Computed properties of Sn4AtI7 (Cm)

This crystal was derived from PbAt2 (P63mc; itself a constructed crystal) by replacing 87.5% of the At by I in an ordered pattern, then replacing Pb by Sn.

Method
Our DFT code relaxed the cell in r2SCAN+rVV10, with our DFT code's soft PAW datasets, plane waves to 620 eV, Gaussian smearing of 0.02 eV. That geometry also served for the hybrid HSE06 (VASP). A copy was also relaxed with rVV10 (our DFT code).

Computing times, on virtual CPUs of a shared AMD EPYC server
Method | k-points | One run
r2SCAN+rVV10 (our DFT code) | 6×4×6 | 2.4 min on 4 CPUs
r2SCAN+rVV10 (VASP) | 6×4×6 | not given
rVV10 (our DFT code) | 6×4×6 | 2.2 min on 4 CPUs
SCAN+rVV10 (VASP) | 6×4×6 | not given
r2SCAN (our DFT code) | 6×4×6 | 2.6 min on 2 CPUs
HSE12 (our DFT code) | 4×2×4 | 3.5 min on 8 CPUs
HSE06 (VASP) | 4×2×4 | not given
One run is the wall time to compute the 12-atom cell from scratch, at fixed geometry with those k-points, plus any analysis of its bands, orbitals and charges, which differs between methods. Semilocal runs correct the energies, forces and stresses of HSE12 (our DFT code) and HSE06 (VASP) for a coarse k-mesh, and a single run's time leaves them out.

Spin-orbit coupling is left out of the properties listed below, though the crystal holds I. The formation energy's elemental references include the I2 molecule. Spin-orbit coupling splits the 6p bands of At by 2 eV or more, so the gaps, masses and densities of states of a method without it are rough. The HSE06 k-mesh is coarse, which can put its gap about 0.05 eV off.

Structure
The crystal is monoclinic (Cm). Its primitive cell in POSCAR format:
Sn4AtI7
1.0
-4.4785 0 0
0 7.7568 0.001
-2.2392 -3.8802 -14.1511
Sn At I
4 1 7
Direct
0.9991 0.3344 0.0019
0.4991 0.8338 0.0019
0.7502 0.917 0.4996
0.2507 0.4158 0.4987
0.0685 0.9307 0.8631
0.565 0.4355 0.87
0.3158 0.6852 0.3684
0.8162 0.1832 0.3677
0.1843 0.1504 0.6313
0.6848 0.6474 0.6304
0.9331 0.7327 0.1338
0.4334 0.2339 0.1331

Properties
Property | r2SCAN+rVV10 | HSE06 | rVV10
Band gap (eV) | 1.88 | 2.23 | 1.47
Formation energy (eV/atom) | −0.775 | n/a | −0.850
Volume per atom (Å³) | 40.96 | n/a | 41.67
Harmonic-mean electron mass (m_e) | 0.314 | 0.308 | 0.278
Harmonic-mean hole mass (m_e) | 0.78 | 0.78 | 0.54

In r2SCAN+rVV10 the gap is direct; the valence edge is mainly I p and Sn s; the conduction edge is mainly Sn p.